Relaxed point defects in Y2O3 (Ia-3)

Each is one defect in a periodic cell, named by the atoms that it adds and removes. Nearby atoms may have rearranged, and its site needn't be the most stable one. Unless it was free, the lattice is the bulk crystal's, which may come from another functional.

O in place of one Y atom (O49Y31, charge -4, atomic moments summing to 0.9 μB), relaxed in r2SCAN:
80
Lattice="0 0 -10.6102 0 10.6102 0 10.6102 0 0" pbc="T T T"
Y 7.899 7.66 -10.56
Y 2.641 8.346 -10.584
Y 5.526 10.477 -10.49
O 3.853 1.371 -9.551
O 6.811 3.929 -9.616
O 1.52 6.65 -9.584
O 9.203 9.227 -9.585
O 1.075 3.816 -9.234
O 6.299 6.614 -9.214
O 4.267 9.115 -9.216
O 6.977 9.152 -9.178
O 6.687 1.203 -9.093
O 9.393 1.714 -9.106
O 3.943 4.271 -9.132
O 9.228 6.339 -9.125
O 1.52 9.389 -8.915
Y 5.31 2.67 -8.318
Y 0.036 7.991 -8.32
Y 8.295 0.019 -8.061
Y 2.347 5.318 -7.977
Y 7.63 5.265 -7.996
Y 3.019 10.602 -7.982
Y 5.535 8.104 -7.716
Y 0 2.646 -7.635
O 1.415 1.071 -6.816
O 9.26 4.282 -6.779
O 3.976 6.346 -6.821
O 4.284 1.534 -6.662
O 6.383 3.824 -6.676
O 1.073 6.796 -6.701
O 9.595 9.122 -6.698
O 6.774 9.712 -6.616
O 6.872 6.715 -6.373
O 3.911 9.242 -6.367
O 9.16 1.408 -6.276
O 1.539 3.958 -6.34
Y 2.711 7.635 -5.375
Y 0.035 0.01 -5.337
Y 5.318 0.022 -5.281
Y 2.667 2.318 -5.303
Y 8.006 3.011 -5.278
Y 0.031 5.324 -5.315
Y 5.339 5.344 -5.335
Y 7.999 8.352 -5.299
O 1.535 9.241 -4.359
O 6.787 1.428 -4.266
O 3.842 3.955 -4.273
O 9.143 6.687 -4.278
O 1.051 1.5 -3.983
O 4.291 6.821 -3.953
O 6.343 9.11 -3.954
O 9.62 3.855 -3.924
O 1.425 6.357 -3.86
O 3.932 1.064 -3.804
O 6.707 4.288 -3.797
O 9.276 9.574 -3.833
Y 5.31 2.64 -2.974
Y 0.057 7.98 -2.997
Y 7.662 0.047 -2.679
Y 3.019 5.345 -2.649
Y 8.348 5.335 -2.637
Y 2.334 10.586 -2.589
Y 0.063 2.619 -2.295
Y 5.324 7.992 -2.318
O 9.122 1.278 -1.726
O 1.411 4.351 -1.487
O 6.692 6.346 -1.502
O 1.292 8.915 -1.541
O 4.034 9.594 -1.455
O 6.317 1.453 -1.37
O 4.265 3.824 -1.403
O 9.59 6.825 -1.394
O 1.711 1.523 -1.254
O 6.887 9.197 -1.235
O 9.152 4 -1.033
O 3.842 6.696 -1.046
Y 8.029 2.315 -0.043
Y 2.671 2.963 -0.016
Y 0.022 5.335 -0.01
Y 5.317 5.282 -0.023

Y in place of one O atom (O47Y33, charge +1, atomic moments summing to 1.7 μB), loosely relaxed in r2SCAN:
80
Lattice="0 0 -10.6102 0 10.6102 0 10.6102 0 0" pbc="T T T"
Y 0.012 5.353 -10.604
Y 7.932 7.616 -10.601
O 3.816 1.38 -9.578
O 6.787 3.925 -9.565
O 1.509 6.704 -9.553
O 9.104 9.219 -9.57
O 9.533 1.448 -9.254
O 1.077 3.86 -9.249
O 6.345 6.785 -9.22
O 4.262 9.123 -9.227
O 6.692 1.03 -9.12
O 3.919 4.271 -9.109
O 9.232 6.327 -9.089
O 1.365 9.594 -9.087
Y 5.312 2.646 -8.35
Y 10.605 7.953 -8.354
Y 3.006 0.004 -7.962
Y 7.611 5.293 -7.972
Y 0.006 2.639 -7.851
Y 2.329 5.328 -7.946
Y 8.278 10.581 -7.946
Y 5.299 7.953 -7.626
O 4.401 1.393 -6.752
O 3.939 6.346 -6.782
O 6.668 9.541 -6.795
O 1.397 1.145 -6.722
O 6.291 3.826 -6.697
O 9.258 4.162 -6.749
O 1.059 6.871 -6.692
O 9.481 8.992 -6.742
O 6.821 6.663 -6.365
O 9.156 1.311 -6.285
O 1.511 3.974 -6.265
O 3.791 9.219 -6.349
Y 2.993 2.4 -5.4
Y 10.546 5.532 -5.364
Y 0.071 10.254 -5.408
Y 7.769 2.996 -5.329
Y 5.332 5.365 -5.277
Y 2.696 7.605 -5.281
Y 7.912 8.273 -5.29
Y 5.311 10.546 -5.286
Y 0.091 2.559 -5.094
O 6.775 1.36 -4.266
O 3.927 3.966 -4.252
O 9.079 6.69 -4.222
O 1.558 9.207 -4.201
O 9.513 3.859 -3.855
O 4.264 6.807 -3.911
O 6.355 9.096 -3.911
O 3.959 1.053 -3.83
O 6.697 4.255 -3.806
O 1.352 6.356 -3.827
O 9.254 9.476 -3.845
Y 5.324 2.646 -2.954
Y 0.011 7.947 -2.933
Y 2.968 5.271 -2.667
Y 7.671 10.609 -2.676
Y 2.335 0.038 -2.647
Y 8.284 5.312 -2.609
Y 5.298 7.962 -2.291
Y 10.596 2.678 -2.092
O 6.664 6.351 -1.48
O 3.93 9.586 -1.491
O 9.203 1.022 -1.424
O 6.356 1.476 -1.382
O 4.27 3.815 -1.372
O 1.39 4.32 -1.415
O 1.056 9.118 -1.36
O 9.553 6.819 -1.347
O 6.811 9.232 -1.052
O 1.487 1.379 -1.013
O 9.086 3.963 -0.966
O 3.792 6.685 -1.045
Y 7.924 2.291 0.001
Y 2.681 3.014 -0.005
Y 5.287 5.32 0
Y 2.665 8.313 -0.001
Y 5.318 10.601 -0.008
Y 10.595 10.568 -0.012

Y in place of one O atom (O47Y33, charge +3), loosely relaxed in r2SCAN:
80
Lattice="0 0 -10.6102 0 10.6102 0 10.6102 0 0" pbc="T T T"
Y 5.294 5.325 -10.605
Y 7.93 7.612 -10.6
Y 2.678 8.308 -10.596
Y 5.314 10.591 -10.606
O 3.809 1.378 -9.565
O 6.795 3.923 -9.571
O 9.094 9.223 -9.553
O 1.52 6.703 -9.544
O 9.514 1.448 -9.26
O 1.092 3.866 -9.265
O 6.348 6.791 -9.219
O 4.253 9.131 -9.211
O 6.697 1.026 -9.117
O 3.916 4.272 -9.104
O 9.246 6.315 -9.097
O 1.354 9.612 -9.072
Y 5.317 2.651 -8.362
Y 10.606 7.948 -8.364
Y 10.562 2.706 -7.958
Y 2.345 5.349 -7.954
Y 7.602 5.304 -7.98
Y 3.011 10.603 -7.965
Y 8.263 10.565 -7.962
Y 5.301 7.954 -7.625
O 9.254 4.139 -6.779
O 3.937 6.347 -6.774
O 6.678 9.548 -6.785
O 1.371 1.172 -6.653
O 4.39 1.431 -6.728
O 6.267 3.835 -6.7
O 1.069 6.888 -6.693
O 9.505 8.993 -6.718
O 6.821 6.668 -6.359
O 3.791 9.231 -6.346
O 9.201 1.339 -6.205
O 1.443 3.954 -6.224
Y 3.02 2.357 -5.381
Y 10.539 5.593 -5.381
Y 0.069 10.214 -5.417
Y 7.714 2.989 -5.339
Y 5.332 5.377 -5.272
Y 2.715 7.609 -5.273
Y 7.894 8.271 -5.277
Y 5.313 10.531 -5.278
Y 0.116 2.541 -5.22
O 6.763 1.358 -4.264
O 3.9 3.96 -4.256
O 9.071 6.683 -4.212
O 1.552 9.213 -4.204
O 9.602 3.759 -3.906
O 4.268 6.809 -3.901
O 6.353 9.097 -3.902
O 9.273 9.519 -3.853
O 3.923 1.063 -3.827
O 6.716 4.242 -3.808
O 1.341 6.354 -3.834
Y 5.32 2.65 -2.941
Y 0.009 7.949 -2.921
Y 2.985 5.305 -2.653
Y 7.644 10.595 -2.661
Y 2.334 0.009 -2.62
Y 8.285 5.306 -2.605
Y 5.304 7.959 -2.278
Y 10.605 2.671 -2.053
O 9.215 1.031 -1.454
O 6.68 6.339 -1.487
O 3.921 9.588 -1.489
O 6.343 1.464 -1.383
O 4.275 3.827 -1.377
O 1.393 4.293 -1.446
O 9.554 6.815 -1.354
O 1.064 9.11 -1.351
O 1.485 1.375 -1.015
O 9.116 3.947 -0.983
O 3.798 6.689 -1.037
O 6.809 9.23 -1.043
Y 7.894 2.289 -0.02
Y 2.714 3.012 -0.016
Y 0.029 5.386 -0.019
Y 10.589 10.546 -0.02

Y in place of one O atom (O47Y33, charge +5), loosely relaxed in r2SCAN:
80
Lattice="0 0 -10.6102 0 10.6102 0 10.6102 0 0" pbc="T T T"
Y 5.298 5.323 -10.591
Y 7.931 7.605 -10.587
Y 2.7 8.291 -10.574
Y 5.334 10.576 -10.594
O 3.789 1.362 -9.591
O 6.807 3.919 -9.562
O 9.107 9.222 -9.579
O 1.538 6.717 -9.528
O 9.516 1.435 -9.294
O 1.1 3.854 -9.296
O 6.366 6.766 -9.195
O 4.257 9.125 -9.195
O 6.7 1.019 -9.13
O 3.904 4.256 -9.11
O 9.264 6.286 -9.063
O 1.332 9.671 -9.047
Y 5.324 2.652 -8.403
Y 10.607 7.948 -8.383
Y 10.589 2.674 -8.034
Y 7.6 5.303 -7.973
Y 2.365 5.366 -7.96
Y 8.234 10.534 -7.987
Y 3.04 10.574 -7.971
Y 5.307 7.935 -7.615
O 4.445 1.407 -6.787
O 3.937 6.34 -6.754
O 9.45 8.927 -6.76
O 6.656 9.551 -6.771
O 6.239 3.823 -6.693
O 9.328 4.006 -6.665
O 1.071 6.927 -6.683
O 1.421 1.171 -6.386
O 6.832 6.658 -6.351
O 3.787 9.219 -6.35
O 9.224 1.275 -6.208
O 1.453 3.962 -6.242
Y 3.14 2.476 -5.552
Y 0.032 10.126 -5.532
Y 10.565 5.65 -5.368
Y 0.047 2.605 -5.309
Y 7.64 2.938 -5.339
Y 2.721 7.627 -5.263
Y 7.868 8.27 -5.27
Y 5.276 10.508 -5.278
Y 5.344 5.403 -5.248
O 6.678 1.346 -4.257
O 3.883 4.007 -4.242
O 9.066 6.686 -4.197
O 1.531 9.271 -4.199
O 3.743 1.164 -3.897
O 4.273 6.835 -3.889
O 6.34 9.101 -3.895
O 9.292 9.583 -3.884
O 9.69 3.68 -3.806
O 6.737 4.22 -3.803
O 1.334 6.389 -3.826
Y 5.273 2.665 -2.937
Y 10.606 7.977 -2.912
Y 7.612 10.596 -2.664
Y 8.279 5.319 -2.589
Y 2.991 5.354 -2.635
Y 2.436 10.509 -2.574
Y 5.337 7.936 -2.264
Y 10.511 2.773 -1.951
O 9.204 1.051 -1.493
O 1.389 4.316 -1.46
O 6.694 6.322 -1.474
O 3.968 9.557 -1.474
O 6.309 1.459 -1.392
O 4.269 3.849 -1.377
O 9.552 6.826 -1.348
O 1.093 9.087 -1.333
O 1.483 1.385 -1.204
O 3.817 6.697 -1.015
O 6.828 9.224 -1.038
O 9.111 3.974 -0.898
Y 2.726 3.002 -0.052
Y 10.582 10.534 -0.058
Y 7.857 2.275 -0.023
Y 0.055 5.434 -0.01

Y in place of one O atom (O47Y33, charge -1, atomic moments summing to 3.1 μB), loosely relaxed in r2SCAN:
80
Lattice="0 0 -10.6102 0 10.6102 0 10.6102 0 0" pbc="T T T"
Y 0.064 0.048 -10.558
Y 5.267 5.307 -10.606
Y 10.604 5.366 -10.604
Y 7.935 7.634 -10.59
Y 2.609 2.969 -10.542
O 3.913 1.386 -9.635
O 6.788 3.934 -9.567
O 1.496 6.718 -9.568
O 9.13 9.237 -9.568
O 9.461 1.465 -9.241
O 1.025 3.965 -9.239
O 6.335 6.79 -9.219
O 4.268 9.13 -9.243
O 6.69 1.022 -9.13
O 3.911 4.267 -9.099
O 9.215 6.353 -9.094
O 1.389 9.52 -9.077
Y 5.328 2.649 -8.354
Y 10.604 7.948 -8.332
Y 2.968 0.074 -8.017
Y 7.641 5.275 -7.951
Y 0.171 2.511 -7.907
Y 2.308 5.335 -7.946
Y 8.275 10.592 -7.945
Y 5.285 7.964 -7.629
O 4.401 1.409 -6.765
O 3.937 6.359 -6.784
O 6.661 9.534 -6.799
O 6.298 3.836 -6.699
O 9.266 4.181 -6.74
O 1.06 6.854 -6.678
O 9.472 8.99 -6.728
O 1.421 1.053 -6.608
O 1.571 3.928 -6.361
O 6.814 6.663 -6.365
O 3.783 9.231 -6.353
O 9.139 1.286 -6.323
Y 2.967 2.395 -5.388
Y 0.037 10.297 -5.381
Y 7.819 2.999 -5.311
Y 5.326 5.353 -5.288
Y 10.58 5.437 -5.297
Y 2.682 7.616 -5.286
Y 7.921 8.257 -5.287
Y 5.309 10.556 -5.305
Y 0.101 2.545 -5.128
O 6.775 1.359 -4.26
O 3.937 3.964 -4.254
O 9.078 6.69 -4.207
O 1.542 9.204 -4.198
O 4.26 6.804 -3.917
O 6.348 9.097 -3.921
O 3.963 1.042 -3.83
O 9.411 3.865 -3.849
O 6.655 4.274 -3.789
O 1.366 6.384 -3.791
O 9.231 9.458 -3.822
Y 5.317 2.647 -2.953
Y 0.006 7.957 -2.923
Y 2.336 0.026 -2.661
Y 7.694 0.014 -2.674
Y 2.945 5.227 -2.667
Y 8.264 5.315 -2.618
Y 5.296 7.953 -2.301
Y 10.6 2.709 -2.153
O 6.649 6.357 -1.464
O 3.941 9.573 -1.502
O 9.223 1.032 -1.406
O 6.373 1.479 -1.392
O 4.254 3.789 -1.357
O 1.38 4.327 -1.379
O 9.533 6.838 -1.347
O 1.062 9.137 -1.346
O 1.511 1.397 -1.12
O 6.824 9.23 -1.069
O 9.075 3.977 -0.975
O 3.786 6.674 -1.049
Y 7.938 2.3 -0.003
Y 2.661 8.306 -0.002
Y 5.337 10.6 -0.02

Y in place of one O atom (O47Y33, charge -3, atomic moments summing to 1.8 μB), loosely relaxed in r2SCAN:
80
Lattice="0 0 -10.6102 0 10.6102 0 10.6102 0 0" pbc="T T T"
Y 5.306 0.028 -10.59
Y 7.897 2.307 -10.559
Y 2.673 3.046 -10.599
Y 7.964 7.648 -10.59
Y 0.027 5.401 -10.539
O 3.806 1.399 -9.597
O 6.755 3.957 -9.57
O 1.526 6.743 -9.573
O 9.146 9.234 -9.566
O 3.909 4.388 -9.29
O 6.366 6.812 -9.254
O 9.538 1.472 -9.246
O 1.034 3.86 -9.235
O 4.267 9.125 -9.229
O 1.403 9.636 -9.2
O 6.681 1.024 -9.107
O 9.244 6.375 -9.067
Y 5.161 2.758 -8.269
Y 0.125 7.985 -8.259
Y 7.639 5.294 -7.97
Y 2.98 10.555 -7.89
Y 8.271 10.583 -7.937
Y 0.011 2.638 -7.768
Y 2.394 5.152 -7.834
Y 5.319 7.97 -7.63
O 3.914 6.464 -6.854
O 4.47 1.277 -6.759
O 9.236 4.18 -6.77
O 9.395 8.939 -6.751
O 6.689 9.532 -6.776
O 1.416 1.121 -6.692
O 6.408 3.815 -6.726
O 1.027 6.67 -6.686
O 6.791 6.643 -6.395
O 9.161 1.284 -6.348
O 1.363 3.891 -6.26
O 3.9 9.206 -6.302
Y 3.028 2.478 -5.539
Y 0.166 10.184 -5.514
Y 5.208 5.261 -5.419
Y 2.616 7.651 -5.382
Y 7.835 2.989 -5.306
Y 10.581 5.372 -5.263
Y 7.915 8.218 -5.286
Y 5.337 10.547 -5.273
Y 0.143 2.394 -4.976
O 6.814 1.354 -4.236
O 3.923 3.951 -4.188
O 9.067 6.648 -4.199
O 1.587 9.21 -4.135
O 4.234 6.808 -3.967
O 6.383 9.092 -3.898
O 3.983 1.049 -3.835
O 9.415 3.811 -3.818
O 6.653 4.26 -3.815
O 1.349 6.398 -3.814
O 9.237 9.424 -3.845
Y 5.315 2.647 -2.97
Y 0.011 7.956 -2.94
Y 7.707 0.001 -2.675
Y 2.317 0.089 -2.679
Y 2.948 5.26 -2.711
Y 8.247 5.3 -2.62
Y 5.273 7.969 -2.343
Y 10.597 2.743 -2.045
O 6.67 6.406 -1.512
O 3.939 9.607 -1.498
O 9.175 1.049 -1.39
O 6.355 1.495 -1.369
O 4.274 3.815 -1.396
O 1.393 4.385 -1.359
O 1.043 9.138 -1.371
O 9.554 6.834 -1.341
O 3.799 6.71 -1.095
O 1.479 1.414 -1.002
O 6.817 9.252 -1.043
O 9.045 4.009 -0.917
Y 5.298 5.345 -0.049
Y 2.665 8.327 -0.02
Y 10.598 10.596 -0.014

Y in place of one O atom (O47Y33, charge +2, atomic moments summing to 0.7 μB), loosely relaxed in r2SCAN:
80
Lattice="0 0 -10.6102 0 10.6102 0 10.6102 0 0" pbc="T T T"
Y 7.932 7.613 -10.603
Y 2.672 8.308 -10.601
O 3.814 1.378 -9.568
O 6.792 3.924 -9.571
O 9.098 9.218 -9.562
O 1.513 6.704 -9.546
O 9.529 1.448 -9.262
O 1.082 3.853 -9.252
O 6.346 6.788 -9.223
O 4.254 9.131 -9.217
O 6.694 1.029 -9.12
O 3.921 4.271 -9.11
O 9.239 6.323 -9.09
O 1.358 9.606 -9.075
Y 5.314 2.648 -8.355
Y 10.604 7.956 -8.352
Y 3.003 0.005 -7.957
Y 2.344 5.338 -7.951
Y 7.606 5.3 -7.981
Y 10.588 2.659 -7.916
Y 8.268 10.57 -7.949
Y 5.299 7.956 -7.628
O 9.266 4.148 -6.763
O 3.94 6.353 -6.777
O 6.667 9.547 -6.787
O 1.369 1.176 -6.668
O 4.387 1.422 -6.735
O 6.279 3.834 -6.703
O 1.072 6.883 -6.696
O 9.481 8.992 -6.73
O 6.822 6.667 -6.37
O 9.175 1.334 -6.287
O 1.486 3.964 -6.274
O 3.789 9.231 -6.35
Y 3.006 2.4 -5.374
Y 10.555 5.576 -5.388
Y 0.043 10.256 -5.398
Y 7.733 2.976 -5.35
Y 5.339 5.377 -5.275
Y 2.704 7.618 -5.277
Y 7.9 8.269 -5.284
Y 5.306 10.541 -5.281
Y 0.092 2.597 -5.147
O 6.766 1.354 -4.269
O 3.935 3.97 -4.255
O 9.076 6.668 -4.224
O 1.55 9.223 -4.201
O 9.559 3.778 -3.868
O 4.263 6.809 -3.907
O 6.349 9.096 -3.908
O 3.938 1.062 -3.824
O 6.72 4.245 -3.817
O 1.348 6.359 -3.837
O 9.251 9.477 -3.84
Y 5.328 2.65 -2.949
Y 0.011 7.945 -2.929
Y 2.97 5.278 -2.665
Y 7.66 10.601 -2.669
Y 2.341 0.018 -2.627
Y 8.288 5.301 -2.606
Y 5.3 7.957 -2.287
Y 0.006 2.664 -2.052
O 6.675 6.34 -1.488
O 3.928 9.582 -1.487
O 9.208 1.019 -1.428
O 6.351 1.47 -1.383
O 4.274 3.818 -1.377
O 1.395 4.308 -1.411
O 9.555 6.811 -1.352
O 1.059 9.108 -1.355
O 1.489 1.372 -1.005
O 9.113 3.946 -0.977
O 3.793 6.684 -1.043
O 6.809 9.229 -1.048
Y 7.909 2.288 -0.01
Y 2.703 3.013 -0.006
Y 5.29 5.322 -0.002
Y 0.021 5.37 0
Y 10.589 10.547 -0.015
Y 5.317 10.595 -0.001

Y in place of one O atom (O47Y33, charge +4, atomic moments summing to 0.5 μB), loosely relaxed in r2SCAN:
80
Lattice="0 0 -10.6102 0 10.6102 0 10.6102 0 0" pbc="T T T"
Y 5.297 5.324 -10.599
Y 7.931 7.607 -10.591
Y 2.687 8.3 -10.585
Y 5.327 10.585 -10.598
O 3.804 1.372 -9.577
O 6.804 3.922 -9.568
O 9.101 9.22 -9.561
O 1.53 6.705 -9.539
O 9.517 1.44 -9.273
O 1.099 3.859 -9.277
O 6.36 6.774 -9.204
O 4.258 9.126 -9.206
O 6.701 1.025 -9.122
O 3.913 4.267 -9.106
O 9.257 6.297 -9.081
O 1.348 9.631 -9.063
Y 5.322 2.655 -8.382
Y 10.608 7.942 -8.374
Y 10.588 2.68 -7.991
Y 7.61 5.297 -7.973
Y 2.354 5.356 -7.956
Y 3.024 10.59 -7.974
Y 8.249 10.552 -7.973
Y 5.306 7.945 -7.619
O 4.413 1.43 -6.751
O 3.936 6.348 -6.766
O 6.669 9.55 -6.778
O 6.257 3.831 -6.698
O 9.293 4.067 -6.717
O 1.072 6.903 -6.688
O 9.488 8.963 -6.734
O 1.385 1.174 -6.57
O 6.829 6.661 -6.355
O 3.788 9.231 -6.35
O 9.208 1.306 -6.197
O 1.44 3.954 -6.22
Y 3.068 2.404 -5.463
Y 0.043 10.177 -5.473
Y 10.548 5.623 -5.37
Y 7.676 2.97 -5.336
Y 5.333 5.39 -5.264
Y 2.717 7.622 -5.269
Y 7.881 8.272 -5.274
Y 5.296 10.517 -5.277
Y 0.075 2.569 -5.25
O 6.721 1.352 -4.26
O 3.887 3.978 -4.254
O 9.066 6.689 -4.202
O 1.542 9.252 -4.204
O 3.833 1.105 -3.862
O 9.628 3.743 -3.861
O 4.271 6.823 -3.897
O 6.346 9.099 -3.898
O 9.279 9.552 -3.866
O 6.719 4.235 -3.805
O 1.338 6.376 -3.829
Y 5.299 2.657 -2.94
Y 0 7.963 -2.917
Y 7.626 10.596 -2.66
Y 2.991 5.333 -2.646
Y 8.28 5.312 -2.597
Y 2.381 10.565 -2.584
Y 5.32 7.948 -2.271
Y 10.564 2.716 -2.026
O 9.214 1.039 -1.475
O 1.393 4.298 -1.461
O 6.686 6.333 -1.478
O 3.94 9.578 -1.484
O 6.329 1.465 -1.387
O 4.271 3.838 -1.38
O 9.554 6.818 -1.35
O 1.075 9.099 -1.344
O 1.485 1.379 -1.085
O 9.122 3.951 -0.956
O 3.808 6.695 -1.028
O 6.818 9.226 -1.038
Y 7.883 2.285 -0.021
Y 2.72 3.008 -0.03
Y 0.04 5.4 -0.016
Y 10.587 10.541 -0.034

Y in place of one O atom (O47Y33, charge -2, atomic moments summing to 1.2 μB), loosely relaxed in r2SCAN:
80
Lattice="0 0 -10.6102 0 10.6102 0 10.6102 0 0" pbc="T T T"
Y 7.908 2.296 -10.58
Y 0.007 5.354 -10.591
Y 7.939 7.647 -10.602
Y 0.06 0.037 -10.53
Y 2.607 2.987 -10.542
O 3.91 1.404 -9.654
O 6.767 3.945 -9.566
O 1.514 6.699 -9.562
O 9.131 9.233 -9.551
O 4.271 9.14 -9.255
O 9.462 1.475 -9.221
O 1.004 3.951 -9.209
O 3.905 4.354 -9.229
O 6.344 6.8 -9.241
O 6.673 1.033 -9.106
O 9.218 6.35 -9.094
O 1.396 9.512 -9.065
Y 5.237 2.714 -8.311
Y 0.009 7.934 -8.339
Y 2.973 0.088 -8.014
Y 7.636 5.262 -7.964
Y 0.122 2.523 -7.868
Y 2.358 5.256 -7.892
Y 8.253 10.585 -7.941
Y 5.273 7.964 -7.647
O 4.448 1.313 -6.781
O 3.941 6.381 -6.785
O 6.649 9.509 -6.802
O 6.376 3.803 -6.692
O 9.273 4.181 -6.749
O 1.074 6.873 -6.683
O 9.446 8.948 -6.729
O 1.42 1.064 -6.54
O 9.181 1.261 -6.354
O 6.808 6.644 -6.386
O 3.765 9.207 -6.359
O 1.445 4.011 -6.204
Y 3.013 2.464 -5.475
Y 10.536 5.529 -5.36
Y 0.025 10.258 -5.378
Y 7.87 2.961 -5.274
Y 5.316 5.301 -5.328
Y 2.697 7.612 -5.281
Y 7.886 8.245 -5.289
Y 5.281 10.533 -5.301
Y 0.122 2.538 -5.075
O 6.732 1.347 -4.292
O 3.944 3.965 -4.226
O 9.063 6.693 -4.215
O 1.543 9.204 -4.189
O 3.954 1.035 -3.852
O 9.551 3.963 -3.879
O 4.276 6.794 -3.928
O 6.352 9.097 -3.919
O 6.697 4.245 -3.788
O 1.353 6.375 -3.804
O 9.222 9.394 -3.828
Y 5.308 2.629 -2.968
Y 0.016 7.956 -2.905
Y 2.319 0.076 -2.68
Y 7.751 0.064 -2.72
Y 2.947 5.222 -2.666
Y 8.28 5.315 -2.622
Y 5.302 7.978 -2.313
Y 10.56 2.645 -2.123
O 6.671 6.382 -1.498
O 3.93 9.593 -1.51
O 6.379 1.49 -1.401
O 4.259 3.792 -1.386
O 1.369 4.321 -1.388
O 9.195 0.991 -1.317
O 9.547 6.831 -1.341
O 1.06 9.136 -1.333
O 1.49 1.392 -1.081
O 3.794 6.691 -1.074
O 6.832 9.245 -1.067
O 9.056 3.968 -0.977
Y 5.341 0.009 -0.022
Y 5.284 5.314 -0.043
Y 2.668 8.302 0

Y in place of one O atom (O47Y33, charge -4, atomic moments summing to 2.4 μB), loosely relaxed in r2SCAN:
80
Lattice="0 0 -10.6102 0 10.6102 0 10.6102 0 0" pbc="T T T"
Y 5.277 0.024 -10.585
Y 7.916 2.309 -10.591
Y 7.971 7.646 -10.573
Y 0.014 5.408 -10.52
O 3.797 1.411 -9.593
O 6.759 3.944 -9.572
O 9.146 9.245 -9.574
O 1.546 6.73 -9.539
O 9.521 1.477 -9.265
O 1.41 9.661 -9.268
O 1.05 3.834 -9.237
O 3.919 4.329 -9.234
O 6.36 6.804 -9.246
O 4.266 9.111 -9.219
O 6.669 1.043 -9.109
O 9.226 6.363 -9.066
Y 5.204 2.698 -8.286
Y 0.181 8.031 -8.217
Y 7.639 5.296 -7.962
Y 2.349 5.198 -7.868
Y 8.277 10.582 -7.949
Y 10.589 2.647 -7.763
Y 2.921 10.465 -7.82
Y 5.325 7.97 -7.618
O 3.916 6.435 -6.864
O 9.213 4.177 -6.783
O 9.381 8.953 -6.753
O 6.702 9.542 -6.789
O 1.4 1.156 -6.741
O 4.424 1.307 -6.743
O 6.36 3.826 -6.724
O 1.002 6.594 -6.686
O 9.125 1.303 -6.366
O 1.403 3.854 -6.354
O 6.797 6.653 -6.383
O 3.981 9.187 -6.263
Y 2.984 2.468 -5.464
Y 0.187 10.19 -5.535
Y 5.23 5.312 -5.384
Y 2.561 7.686 -5.441
Y 7.83 2.997 -5.316
Y 7.94 8.219 -5.281
Y 5.364 10.564 -5.283
Y 0.038 5.288 -5.182
Y 0.149 2.369 -4.964
O 6.828 1.366 -4.222
O 3.983 3.95 -4.229
O 9.081 6.631 -4.191
O 1.586 9.22 -4.121
O 4.262 6.797 -3.96
O 6.386 9.091 -3.896
O 4.011 1.044 -3.827
O 9.351 3.765 -3.821
O 6.652 4.29 -3.812
O 1.365 6.458 -3.81
O 9.229 9.43 -3.838
Y 5.327 2.656 -2.971
Y 0.015 7.967 -2.945
Y 2.902 5.212 -2.769
Y 2.306 0.107 -2.701
Y 7.696 10.603 -2.665
Y 8.251 5.303 -2.617
Y 5.256 7.956 -2.341
Y 0.051 2.796 -2.097
O 6.667 6.395 -1.495
O 3.932 9.609 -1.494
O 9.172 1.055 -1.425
O 6.344 1.493 -1.363
O 4.279 3.822 -1.398
O 1.035 9.141 -1.38
O 1.408 4.434 -1.307
O 9.555 6.838 -1.332
O 3.796 6.707 -1.072
O 1.474 1.432 -1.009
O 6.806 9.25 -1.027
O 9.067 4.013 -0.921
Y 2.678 3.039 -0.006
Y 5.275 5.348 -0.038
Y 2.656 8.334 -0.029
Y 10.595 10.609 -0.04
